Relaxed point defects in Sc3GeN2 (P63/mmc)

Each is one defect in a periodic cell, named by the atoms that it adds and removes. Nearby atoms may have rearranged, and its site needn't be the most stable one. Unless it was free, the lattice is the bulk crystal's, which may come from another functional.

One interstitial He atom (Ge14HeN28Sc42), relaxed in r2SCAN with the lattice free:
85
Lattice="-6.452 -5.5876 0 -8.0646 2.7933 0 0 0 -18.7304" pbc="T T T"
Sc -8.066 -2.783 -18.719
Sc -9.673 0.009 -18.719
Sc -6.452 0.004 -18.719
Sc -3.225 0.008 -18.717
N -8.062 -4.648 -17.397
N -12.903 -1.855 -17.403
N -9.677 -1.855 -17.398
N -6.451 -1.854 -17.398
N -3.226 -1.856 -17.397
N -8.064 0.939 -17.398
N -4.839 0.941 -17.397
Sc -9.679 -3.716 -16.235
Sc -6.45 -3.717 -16.239
Sc -11.29 -0.924 -16.239
Sc -8.064 -0.923 -16.232
Sc -4.838 -0.925 -16.235
Sc -1.611 -0.922 -16.235
Sc -6.451 1.871 -16.239
Ge -6.447 -5.576 -14.063
Ge -11.295 -2.784 -14.063
Ge -8.067 -2.794 -14.063
Ge -4.837 -2.791 -14.063
Ge -9.684 0.015 -14.063
Ge -6.441 0.01 -14.063
Ge -3.225 0.008 -14.063
Sc -9.679 -3.716 -11.892
Sc -6.45 -3.717 -11.888
Sc -11.29 -0.924 -11.887
Sc -8.064 -0.923 -11.895
Sc -4.838 -0.925 -11.892
Sc -1.611 -0.922 -11.891
Sc -6.451 1.871 -11.887
N -8.062 -4.648 -10.73
N -12.903 -1.855 -10.724
N -9.677 -1.855 -10.729
N -6.451 -1.854 -10.729
N -3.226 -1.856 -10.73
N -8.064 0.939 -10.729
N -4.839 0.941 -10.73
Sc -6.451 -5.577 -9.397
Sc -11.292 -2.787 -9.397
Sc -8.066 -2.783 -9.408
Sc -4.836 -2.787 -9.398
Sc -9.673 0.009 -9.408
Sc -6.452 0.004 -9.408
Sc -3.225 0.008 -9.409
N -9.68 -3.719 -8.085
N -8.064 -0.923 -8.085
N -4.835 -0.925 -8.085
N -1.612 -0.919 -8.085
N -6.432 -3.729 -8.043
N -11.309 -0.934 -8.044
N -6.45 1.893 -8.043
Sc -8.083 -4.636 -6.92
Sc -12.903 -1.855 -6.881
Sc -9.668 -1.857 -6.922
Sc -6.452 -1.846 -6.922
Sc -3.205 -1.844 -6.92
Sc -8.07 0.934 -6.921
Sc -4.839 0.916 -6.92
Ge -10.78 -3.115 -4.698
Ge -7.998 -2.717 -4.698
Ge -4.809 -2.181 -4.698
He -12.902 -1.854 -4.698
Ge -0.538 -0.27 -4.698
Ge -9.651 -0.084 -4.698
Ge -6.544 0.027 -4.698
Ge -3.224 0.007 -4.698
Sc -8.083 -4.636 -2.476
Sc -12.903 -1.855 -2.516
Sc -9.668 -1.857 -2.475
Sc -6.452 -1.846 -2.474
Sc -3.205 -1.844 -2.476
Sc -8.07 0.934 -2.475
Sc -4.839 0.916 -2.476
N -6.432 -3.729 -1.353
N -11.309 -0.934 -1.353
N -6.45 1.893 -1.353
N -9.68 -3.719 -1.311
N -8.064 -0.923 -1.311
N -4.835 -0.925 -1.311
N -1.612 -0.919 -1.311
Sc -6.451 -5.577 0.001
Sc -11.292 -2.787 0.001
Sc -4.836 -2.787 0.001

One interstitial B atom (BGe14N28Sc42), relaxed in r2SCAN with the lattice free:
85
Lattice="6.4474 5.5836 0 1.6119 -8.3755 0 0 0 -18.6554" pbc="T T T"
Sc 1.607 -2.778 -18.653
Sc 6.466 -0.008 -18.653
Sc 4.824 2.775 -18.653
Sc 3.221 -5.594 -18.649
Sc 0.008 -0.004 -18.649
Sc 3.221 0.003 -18.649
N 1.612 -4.654 -17.334
N 4.823 -4.66 -17.333
N 3.229 -1.852 -17.333
N 6.458 -1.875 -17.333
N 1.613 0.927 -17.349
N 4.839 0.926 -17.334
N 6.447 3.717 -17.334
Sc 3.213 -3.7 -16.202
Sc 6.432 -3.749 -16.202
Sc 4.865 -0.937 -16.202
Sc 6.448 1.857 -16.192
Sc 1.658 -6.553 -16.101
Sc 1.62 -0.878 -16.101
Sc 3.172 1.835 -16.101
Ge 3.164 -5.342 -13.992
Ge 1.544 -2.76 -13.992
Ge 4.837 -2.796 -13.992
Ge 3.468 -0.074 -13.992
Ge 6.513 0.038 -13.992
B 1.613 0.927 -13.992
Ge 4.84 2.711 -13.992
Ge 6.266 5.404 -13.992
Sc 1.658 -6.553 -11.882
Sc 1.62 -0.878 -11.882
Sc 3.172 1.835 -11.882
Sc 3.213 -3.7 -11.781
Sc 6.432 -3.749 -11.781
Sc 4.865 -0.937 -11.781
Sc 6.448 1.857 -11.791
N 4.823 -4.66 -10.65
N 3.229 -1.852 -10.65
N 6.458 -1.875 -10.65
N 1.612 -4.654 -10.649
N 1.613 0.927 -10.634
N 4.839 0.926 -10.649
N 6.447 3.717 -10.649
Sc 3.221 -5.594 -9.334
Sc 1.607 -2.778 -9.33
Sc 4.837 -2.796 -9.308
Sc 0.008 -0.004 -9.334
Sc 3.221 0.003 -9.334
Sc 6.466 -0.008 -9.33
Sc 4.824 2.775 -9.33
N 1.614 -6.518 -7.997
N 3.225 -3.723 -7.991
N 6.445 -3.727 -7.991
N 1.612 -0.933 -7.997
N 4.839 -0.937 -7.991
N 3.224 1.856 -7.997
N 6.448 1.857 -7.994
Sc 1.614 -4.653 -6.836
Sc 4.834 -4.66 -6.83
Sc 3.223 -1.862 -6.83
Sc 6.452 -1.866 -6.83
Sc 1.613 0.927 -6.83
Sc 4.839 0.924 -6.836
Sc 6.444 3.718 -6.836
Ge 3.215 -5.588 -4.664
Ge 1.606 -2.786 -4.664
Ge 4.837 -2.796 -4.664
Ge 0.006 -0.011 -4.664
Ge 3.229 0.005 -4.664
Ge 6.46 -0.003 -4.664
Ge 4.832 2.778 -4.664
Sc 1.614 -4.653 -2.491
Sc 4.834 -4.66 -2.498
Sc 3.223 -1.862 -2.498
Sc 6.452 -1.866 -2.498
Sc 1.613 0.927 -2.498
Sc 4.839 0.924 -2.491
Sc 6.444 3.718 -2.491
N 1.614 -6.518 -1.331
N 3.225 -3.723 -1.337
N 6.445 -3.727 -1.337
N 1.612 -0.933 -1.331
N 4.839 -0.937 -1.337
N 3.224 1.856 -1.331
N 6.448 1.857 -1.334
Sc 4.837 -2.796 -0.02

One interstitial S atom (Ge14N28SSc42), relaxed in r2SCAN with the lattice free:
85
Lattice="-6.4616 -5.5981 0 -8.0822 2.8051 0 0 0 -18.7215" pbc="T T T"
Sc -8.119 -2.819 -18.704
Sc -9.728 -0.022 -18.711
Sc -6.489 -0.021 -18.679
Sc -3.246 -0.034 -18.703
Sc -0.02 -0.01 -18.707
N -8.102 -4.688 -17.38
N -12.953 -1.882 -17.387
N -9.723 -1.886 -17.381
N -6.489 -1.889 -17.378
N -3.256 -1.896 -17.382
N -8.107 0.914 -17.377
N -4.876 0.911 -17.375
Sc -9.723 -3.756 -16.221
Sc -6.488 -3.752 -16.224
Sc -11.338 -0.954 -16.224
Sc -8.108 -0.954 -16.216
Sc -4.871 -0.96 -16.217
Sc -1.636 -0.958 -16.221
Sc -6.49 1.85 -16.22
Ge -11.339 -2.82 -14.05
Ge -8.112 -2.826 -14.05
Ge -4.87 -2.833 -14.05
Ge -9.73 -0.017 -14.05
Ge -6.484 -0.016 -14.05
Ge -3.254 -0.032 -14.05
Ge -0.018 -0.015 -14.05
Sc -9.723 -3.756 -11.878
Sc -6.488 -3.752 -11.875
Sc -11.338 -0.954 -11.875
Sc -8.108 -0.954 -11.884
Sc -4.871 -0.96 -11.882
Sc -1.636 -0.958 -11.878
Sc -6.49 1.85 -11.879
N -8.102 -4.688 -10.719
N -12.953 -1.882 -10.712
N -9.723 -1.886 -10.718
N -6.489 -1.889 -10.721
N -3.256 -1.896 -10.717
N -8.107 0.914 -10.722
N -4.876 0.911 -10.724
Sc -11.335 -2.817 -9.379
Sc -8.119 -2.819 -9.396
Sc -4.87 -2.832 -9.378
Sc -9.728 -0.022 -9.389
Sc -6.489 -0.021 -9.42
Sc -3.246 -0.034 -9.397
Sc -0.02 -0.01 -9.392
N -9.715 -3.754 -8.078
N -4.863 -0.971 -8.085
N -1.653 -0.956 -8.067
N -8.12 -0.943 -8.082
N -6.473 1.867 -8.068
N -6.476 -3.754 -8.033
N -11.352 -0.966 -8.026
Sc -6.526 -1.856 -6.952
Sc -8.103 0.941 -6.967
Sc -4.861 0.868 -6.955
Sc -8.116 -4.675 -6.901
Sc -9.732 -1.891 -6.856
Sc -3.258 -1.922 -6.865
Sc -12.962 -1.903 -6.836
Ge -10.639 -3.452 -4.689
Ge -8.009 -2.767 -4.689
Ge -5.099 -1.916 -4.689
S -11.719 -1.099 -4.689
Ge -3.025 -0.189 -4.689
Ge -9.177 -0.074 -4.689
Ge -0.219 -0.05 -4.689
Ge -6.54 0.433 -4.689
Sc -8.116 -4.675 -2.477
Sc -12.962 -1.903 -2.541
Sc -9.732 -1.891 -2.522
Sc -3.258 -1.922 -2.513
Sc -6.526 -1.856 -2.426
Sc -8.103 0.941 -2.411
Sc -4.861 0.868 -2.423
N -11.352 -0.966 -1.352
N -9.715 -3.754 -1.3
N -6.476 -3.754 -1.345
N -4.863 -0.971 -1.293
N -1.653 -0.956 -1.311
N -8.121 -0.943 -1.296
N -6.473 1.867 -1.31
Sc -11.335 -2.817 0.001
Sc -4.87 -2.832 0.001

One interstitial F atom (FGe14N28Sc42), relaxed in r2SCAN with the lattice free:
85
Lattice="6.4621 5.5964 0 1.6155 -8.3946 0 0 0 -18.6877" pbc="T T T"
Sc 1.615 -2.803 -18.666
Sc 4.846 -2.799 -18.665
Sc 6.458 0.001 -18.666
Sc 4.85 2.8 -18.666
N 1.616 -4.665 -17.352
N 4.845 -4.669 -17.35
N 3.227 -1.864 -17.35
N 6.465 -1.864 -17.35
N 1.615 0.932 -17.367
N 4.845 0.932 -17.352
N 6.461 3.731 -17.352
Sc 1.616 -6.53 -16.198
Sc 3.231 -3.735 -16.189
Sc 6.464 -3.729 -16.189
Sc 1.614 -0.932 -16.198
Sc 4.842 -0.933 -16.189
Sc 3.23 1.863 -16.198
Sc 6.461 1.865 -16.183
Ge 1.624 -8.385 -14.021
Ge 3.234 -5.61 -14.021
Ge 1.625 -2.792 -14.021
Ge 4.846 -2.799 -14.021
Ge 3.217 0.003 -14.021
Ge 6.462 -0.013 -14.021
Ge 4.835 2.803 -14.021
Sc 3.231 -3.735 -11.853
Sc 6.464 -3.729 -11.853
Sc 4.842 -0.933 -11.853
Sc 6.461 1.865 -11.858
Sc 1.616 -6.53 -11.844
Sc 1.614 -0.932 -11.844
Sc 3.23 1.863 -11.844
N 1.616 -4.665 -10.69
N 4.845 -4.669 -10.691
N 3.227 -1.864 -10.691
N 6.465 -1.864 -10.691
N 1.615 0.932 -10.675
N 4.845 0.932 -10.69
N 6.461 3.731 -10.69
Sc 1.615 -2.803 -9.376
Sc 4.846 -2.799 -9.377
Sc 6.458 0.001 -9.376
Sc 4.85 2.8 -9.376
Sc 1.619 -8.39 -9.349
Sc 3.233 -5.604 -9.349
Sc 3.223 0 -9.349
N 3.235 -3.736 -8.06
N 6.463 -3.726 -8.06
N 4.84 -0.935 -8.06
N 6.461 1.865 -8.056
N 1.634 -6.541 -7.987
N 1.615 -0.911 -7.987
N 3.211 1.853 -7.987
Sc 1.612 -4.65 -6.899
Sc 4.874 -4.648 -6.892
Sc 3.23 -1.899 -6.892
Sc 6.433 -1.85 -6.892
Sc 4.859 0.928 -6.899
Sc 6.451 3.721 -6.899
Sc 1.615 0.932 -6.764
Ge 3.255 -4.898 -4.677
Ge 7.459 -3.127 -4.677
Ge 1.523 -2.751 -4.677
Ge 4.846 -2.799 -4.677
Ge 3.823 -0.372 -4.677
Ge 6.549 0.055 -4.677
F 1.615 0.932 -4.677
Ge 4.85 2.694 -4.677
Sc 1.615 0.932 -2.59
Sc 1.612 -4.65 -2.455
Sc 4.874 -4.648 -2.462
Sc 3.23 -1.899 -2.462
Sc 6.433 -1.85 -2.462
Sc 4.859 0.928 -2.455
Sc 6.451 3.721 -2.455
N 1.634 -6.541 -1.367
N 1.615 -0.911 -1.367
N 3.211 1.853 -1.367
N 3.235 -3.736 -1.294
N 6.463 -3.726 -1.294
N 4.84 -0.935 -1.294
N 6.461 1.865 -1.298
Sc 1.619 -8.39 -0.005
Sc 3.233 -5.604 -0.005
Sc 3.223 0 -0.005

One interstitial C atom (CGe14N28Sc42), relaxed in r2SCAN with the lattice free:
85
Lattice="6.4582 5.5929 0 1.6145 -8.3894 0 0 0 -18.691" pbc="T T T"
Sc 1.616 -2.799 -18.682
Sc 4.845 -2.8 -18.673
Sc 6.46 -0.004 -18.682
Sc 4.844 2.792 -18.682
N 1.615 -4.665 -17.354
N 1.616 0.928 -17.365
N 4.844 0.929 -17.354
N 6.46 3.725 -17.354
N 4.844 -4.666 -17.349
N 3.229 -1.867 -17.349
N 6.46 -1.868 -17.349
Sc 1.616 -6.53 -16.195
Sc 3.231 -3.735 -16.191
Sc 6.461 -3.731 -16.191
Sc 1.616 -0.935 -16.195
Sc 4.842 -0.935 -16.191
Sc 3.229 1.86 -16.195
Sc 6.459 1.861 -16.195
Ge 3.229 -5.608 -14.023
Ge 1.607 -2.799 -14.023
Ge 4.845 -2.8 -14.023
Ge 0.012 0.001 -14.023
Ge 3.221 0.003 -14.023
Ge 6.464 0.003 -14.023
Ge 4.848 2.785 -14.023
Sc 1.616 -6.53 -11.851
Sc 3.231 -3.735 -11.855
Sc 6.461 -3.731 -11.855
Sc 1.616 -0.935 -11.851
Sc 4.842 -0.935 -11.855
Sc 3.229 1.86 -11.851
Sc 6.459 1.861 -11.852
N 1.615 -4.665 -10.693
N 4.844 -4.666 -10.697
N 3.229 -1.867 -10.697
N 6.46 -1.868 -10.697
N 1.616 0.928 -10.682
N 4.844 0.929 -10.693
N 6.46 3.725 -10.693
Sc 3.228 -5.601 -9.356
Sc 1.616 -2.799 -9.365
Sc 4.845 -2.8 -9.374
Sc 0.006 -0.003 -9.356
Sc 3.227 0 -9.356
Sc 6.46 -0.004 -9.365
Sc 4.844 2.792 -9.365
N 1.6 -6.515 -8.032
N 3.23 -3.727 -8.044
N 6.455 -3.735 -8.044
N 1.611 -0.956 -8.032
N 4.849 -0.939 -8.044
N 3.25 1.867 -8.032
N 6.459 1.861 -8.023
Sc 1.614 -4.651 -6.867
Sc 4.84 -4.661 -6.89
Sc 3.236 -1.866 -6.89
Sc 6.458 -1.874 -6.89
Sc 4.857 0.923 -6.867
Sc 6.449 3.717 -6.867
Sc 1.616 0.928 -6.832
Ge 3.215 -5.481 -4.678
Ge 7.981 -2.872 -4.678
Ge 4.845 -2.8 -4.678
Ge 1.641 -2.629 -4.678
Ge 6.595 -0.111 -4.678
Ge 3.338 -0.048 -4.678
C 1.616 0.928 -4.678
Ge 4.684 2.729 -4.678
Sc 1.614 -4.651 -2.489
Sc 4.84 -4.661 -2.466
Sc 3.236 -1.866 -2.466
Sc 6.458 -1.874 -2.466
Sc 1.616 0.928 -2.523
Sc 4.857 0.923 -2.489
Sc 6.449 3.717 -2.489
N 1.6 -6.515 -1.323
N 3.23 -3.727 -1.312
N 6.455 -3.735 -1.312
N 1.611 -0.956 -1.323
N 4.849 -0.939 -1.312
N 3.25 1.867 -1.323
N 6.459 1.861 -1.332
Sc 3.228 -5.601 0.001
Sc 0.006 -0.003 0.001
Sc 3.227 0 0.001

One interstitial O atom (Ge14N28OSc42), relaxed in r2SCAN with the lattice free:
85
Lattice="-6.4458 -5.5852 -0.0115 -8.0592 2.7949 -0.0086 -0.0242 -0.0113 -18.7744" pbc="T T T"
Sc -11.286 -2.801 -18.762
Sc -8.062 -2.79 -18.754
Sc -4.843 -2.795 -18.755
Sc -9.683 -0.004 -18.756
Sc -6.449 -0.006 -18.755
Sc -3.234 -0.008 -18.752
Sc -14.512 -2.795 -18.729
N -8.067 -4.661 -17.424
N -12.902 -1.866 -17.43
N -9.679 -1.866 -17.426
N -6.455 -1.863 -17.424
N -3.235 -1.869 -17.42
N -8.068 0.926 -17.42
N -4.841 0.924 -17.423
Sc -9.68 -3.731 -16.267
Sc -6.457 -3.728 -16.258
Sc -11.294 -0.936 -16.266
Sc -8.068 -0.935 -16.26
Sc -4.845 -0.937 -16.261
Sc -6.455 1.856 -16.256
Sc -1.623 -0.939 -16.249
Ge -14.507 -2.796 -14.097
Ge -11.294 -2.799 -14.093
Ge -8.079 -2.805 -14.09
Ge -4.855 -2.793 -14.086
Ge -9.685 -0.007 -14.09
Ge -6.447 -0.004 -14.086
Ge -3.242 -0.01 -14.082
Sc -9.687 -3.732 -11.916
Sc -6.462 -3.731 -11.913
Sc -11.3 -0.938 -11.918
Sc -8.074 -0.936 -11.918
Sc -4.85 -0.941 -11.908
Sc -1.627 -0.94 -11.909
Sc -6.461 1.854 -11.908
N -8.075 -4.664 -10.761
N -12.912 -1.869 -10.76
N -9.689 -1.867 -10.76
N -6.461 -1.869 -10.755
N -8.075 0.922 -10.756
N -3.242 -1.874 -10.748
N -4.853 0.921 -10.747
Sc -11.303 -2.8 -9.416
Sc -8.076 -2.79 -9.433
Sc -4.85 -2.803 -9.408
Sc -9.696 -0.01 -9.43
Sc -6.454 -0.016 -9.421
Sc -3.248 -0.013 -9.415
Sc -0.019 -0.011 -9.418
N -9.711 -3.716 -8.108
N -6.464 -3.73 -8.104
N -8.071 -0.967 -8.11
N -11.307 -0.938 -8.077
N -4.846 -0.938 -8.072
N -1.636 -0.943 -8.105
N -6.464 1.847 -8.089
Sc -8.119 -4.614 -7
Sc -8.065 0.86 -6.994
Sc -12.926 -1.878 -6.924
Sc -9.69 -1.866 -6.911
Sc -6.446 -1.887 -6.912
Sc -3.229 -1.86 -6.905
Sc -4.864 0.928 -6.889
Ge -0.486 -0.274 -5.046
Ge -4.785 -2.866 -4.71
Ge -7.979 -2.759 -4.729
Ge -11.321 -2.738 -4.716
Ge -9.665 -0.023 -4.724
Ge -6.481 -0.045 -4.723
Ge -3.199 0.11 -4.717
O -14.47 -2.779 -3.387
Sc -8.014 -4.648 -2.454
Sc -12.891 -1.863 -2.47
Sc -9.648 -1.856 -2.491
Sc -3.21 -1.861 -2.489
Sc -6.428 -1.845 -2.489
Sc -4.807 0.942 -2.493
Sc -8.035 0.958 -2.452
N -9.665 -3.707 -1.325
N -6.428 -3.693 -1.281
N -11.247 -0.912 -1.329
N -8.04 -0.94 -1.317
N -4.814 -0.921 -1.335
N -1.614 -0.935 -1.282
N -6.409 1.855 -1.284

One interstitial Cu atom (CuGe14N28Sc42), relaxed in r2SCAN with the lattice free:
85
Lattice="6.4565 5.5915 0 1.6141 -8.3873 0 0 0 -18.7394" pbc="T T T"
Sc 1.618 -8.38 -18.737
Sc 3.235 -5.588 -18.722
Sc 1.618 -2.779 -18.737
Sc 4.833 -2.784 -18.722
Sc 3.224 0.012 -18.737
Sc 6.458 0.012 -18.703
Sc 4.848 2.817 -18.722
N 1.615 -4.65 -17.393
N 4.843 -4.647 -17.396
N 3.229 -1.852 -17.4
N 6.456 -1.85 -17.393
N 1.616 0.944 -17.4
N 4.845 0.945 -17.393
N 6.457 3.74 -17.4
Sc 1.617 -6.514 -16.235
Sc 3.227 -3.717 -16.239
Sc 6.458 -3.713 -16.239
Sc 1.615 -0.92 -16.247
Sc 4.84 -0.92 -16.235
Sc 3.231 1.875 -16.239
Sc 6.459 1.879 -16.235
Ge 3.241 -5.585 -14.063
Ge 1.617 -2.769 -14.063
Ge 4.832 -2.791 -14.063
Ge 0.013 0.004 -14.063
Ge 3.216 0.006 -14.063
Ge 6.458 0.012 -14.063
Ge 4.843 2.821 -14.063
Sc 1.617 -6.514 -11.892
Sc 3.227 -3.717 -11.888
Sc 6.458 -3.713 -11.888
Sc 1.615 -0.92 -11.88
Sc 4.84 -0.92 -11.892
Sc 3.231 1.875 -11.887
Sc 6.459 1.879 -11.892
N 1.615 -4.65 -10.733
N 4.843 -4.647 -10.73
N 3.229 -1.852 -10.727
N 6.456 -1.85 -10.733
N 1.616 0.944 -10.727
N 4.845 0.945 -10.733
N 6.457 3.74 -10.727
Sc 1.618 -8.38 -9.39
Sc 3.235 -5.588 -9.405
Sc 1.618 -2.779 -9.39
Sc 4.833 -2.784 -9.405
Sc 3.224 0.012 -9.39
Sc 6.458 0.012 -9.423
Sc 4.848 2.817 -9.405
N 1.615 -6.527 -8.077
N 3.231 -3.714 -8.068
N 6.458 -3.718 -8.068
N 1.615 -0.92 -8.052
N 4.83 -0.912 -8.077
N 3.227 1.877 -8.068
N 6.471 1.884 -8.077
Sc 1.621 -4.684 -6.95
Sc 6.423 -1.838 -6.95
Sc 4.873 0.968 -6.95
Sc 4.843 -4.647 -6.921
Sc 3.229 -1.851 -6.879
Sc 1.615 0.943 -6.879
Sc 6.458 3.74 -6.879
Ge 3.275 -5.55 -4.693
Ge 1.685 -3.187 -4.693
Ge 4.846 -2.838 -4.693
Ge 7.687 -2.642 -4.693
Cu 1.615 -0.92 -4.693
Ge 6.458 0.012 -4.693
Ge 3.544 0.275 -4.693
Ge 4.795 2.833 -4.693
Sc 4.843 -4.647 -2.466
Sc 3.229 -1.851 -2.508
Sc 1.615 0.943 -2.508
Sc 6.458 3.74 -2.508
Sc 1.621 -4.684 -2.436
Sc 6.423 -1.838 -2.436
Sc 4.873 0.968 -2.436
N 1.615 -6.527 -1.31
N 3.231 -3.714 -1.319
N 6.458 -3.718 -1.319
N 1.615 -0.92 -1.335
N 4.83 -0.912 -1.31
N 3.227 1.877 -1.319
N 6.471 1.884 -1.31

One interstitial Al atom (AlGe14N28Sc42), relaxed in r2SCAN with the lattice free:
85
Lattice="-6.4462 -5.584 0 -8.074 2.8107 0 0 0 -18.813" pbc="T T T"
Sc -11.326 -2.76 -18.774
Sc -8.107 -2.759 -18.788
Sc -4.872 -2.757 -18.752
Sc -9.708 0.035 -18.789
Sc -6.485 0.046 -18.789
Sc -3.261 0.032 -18.784
Sc -0.057 0.016 -18.778
N -8.111 0.968 -17.454
N -8.101 -4.625 -17.446
N -12.946 -1.818 -17.44
N -9.715 -1.823 -17.45
N -6.487 -1.829 -17.445
N -3.26 -1.835 -17.446
N -4.88 0.965 -17.448
Sc -9.713 -3.688 -16.283
Sc -6.489 -3.697 -16.283
Sc -11.33 -0.89 -16.284
Sc -8.102 -0.895 -16.296
Sc -4.877 -0.896 -16.283
Sc -1.652 -0.91 -16.291
Sc -6.498 1.901 -16.29
Ge -11.339 -2.75 -14.118
Ge -8.095 -2.75 -14.118
Ge -4.868 -2.765 -14.118
Ge -9.703 0.034 -14.118
Ge -6.5 0.042 -14.118
Ge -3.258 0.04 -14.118
Ge -0.044 0.01 -14.118
Sc -9.713 -3.688 -11.953
Sc -6.489 -3.697 -11.954
Sc -11.33 -0.89 -11.952
Sc -4.877 -0.896 -11.954
Sc -8.102 -0.895 -11.941
Sc -1.652 -0.91 -11.946
Sc -6.498 1.901 -11.947
N -8.101 -4.625 -10.79
N -12.946 -1.818 -10.797
N -9.715 -1.823 -10.787
N -6.487 -1.829 -10.792
N -3.26 -1.835 -10.791
N -8.111 0.968 -10.783
N -4.88 0.965 -10.789
Sc -11.326 -2.76 -9.463
Sc -4.872 -2.757 -9.484
Sc -3.261 0.032 -9.453
Sc -0.057 0.016 -9.459
Sc -8.107 -2.759 -9.449
Sc -9.708 0.035 -9.448
Sc -6.485 0.046 -9.448
N -9.712 -3.68 -8.158
N -6.508 -3.685 -8.153
N -6.506 1.898 -8.156
N -11.333 -0.898 -8.147
N -8.092 -0.9 -8.093
N -4.859 -0.907 -8.135
N -1.641 -0.909 -8.109
Sc -13 -1.797 -7.056
Sc -3.236 -1.865 -6.988
Sc -6.446 -1.812 -6.985
Sc -8.146 -4.603 -6.927
Sc -9.74 -1.83 -6.947
Sc -8.07 0.983 -6.922
Sc -4.85 0.98 -6.943
Ge -9.775 -3.377 -4.712
Ge -4.388 -3.118 -4.712
Al -12.224 -3.013 -4.712
Ge -7.278 -3.032 -4.712
Ge -3.6 -0.335 -4.712
Ge -9.617 -0.032 -4.712
Ge -6.413 -0.02 -4.712
Ge -0.297 -0.045 -4.712
Sc -8.146 -4.603 -2.497
Sc -9.74 -1.83 -2.477
Sc -8.07 0.983 -2.502
Sc -4.85 0.98 -2.48
Sc -3.236 -1.865 -2.436
Sc -13 -1.797 -2.368
Sc -6.446 -1.812 -2.439
N -9.712 -3.68 -1.266
N -6.508 -3.685 -1.271
N -11.333 -0.898 -1.276
N -8.092 -0.9 -1.331
N -4.859 -0.907 -1.288
N -1.641 -0.909 -1.315
N -6.506 1.898 -1.267
